Relaxed surfaces of CsK2Au3Sb2 (R-3m)

Miller indices refer to the conventional cell with roughly a = 6.5 Å, c = 22.0 Å. A slab's termination, or an adsorbate's site, needn't be the most stable one. Unless it was free, the lattice is the bulk crystal's, which may come from another functional.

A (0001) slab (12 Au, 4 Cs, 8 K and 8 Sb atoms), relaxed in r2SCAN+rVV10:
32
Lattice="6.2943 0 0 0 10.902 0 0 0 30.8755" pbc="T T F"
Cs 0 0.008 8.565
Sb 3.147 9.1 9.787
Sb 0 3.621 9.855
K 0 7.088 10.005
K 3.147 2.058 10.146
Au 0 1.833 11.85
Au 3.147 7.336 11.831
Au 1.622 9.984 11.822
Au 4.672 9.984 11.822
Au 1.523 4.529 11.881
Au 4.771 4.529 11.881
K 0 7.28 13.534
K 3.147 1.808 13.576
Sb 3.147 5.488 13.749
Sb 0 10.865 13.747
Cs 0 3.647 15.416
Cs 3.147 9.072 15.46
Sb 3.147 1.854 17.128
Sb 0 7.231 17.127
K 0 0.009 17.299
K 3.147 5.439 17.342
Au 0 5.383 19.045
Au 1.624 8.19 18.995
Au 4.67 8.19 18.995
Au 3.147 10.886 19.026
Au 1.525 2.735 19.054
Au 4.769 2.735 19.054
K 0 10.661 20.729
K 3.147 5.631 20.87
Sb 3.147 9.098 21.021
Sb 0 3.619 21.088
Cs 3.147 1.809 22.311

A (0001) slab (6 Au, 2 Cs, 4 K and 4 Sb atoms), relaxed in r2SCAN+rVV10 with the first 8 atoms held:
16
Lattice="6.2943 0 0 -3.1471 5.451 0 0 0 29.2074" pbc="T T F"
Au 0 1.817 11.814
Au -1.574 4.543 11.814
Au 1.574 4.543 11.814
K 3.147 1.817 13.542
Sb 0 0 13.77
Cs 0 3.634 15.438
Sb 3.147 1.817 17.106
K 0 0 17.333
Cs 0 0 8.454
Sb 0 3.634 9.783
K 3.147 1.817 10.264
Au -1.564 2.731 19.055
Au 1.564 2.731 19.055
Au 0 5.44 19.055
Sb 0 3.634 20.995
K 0 0 21.078
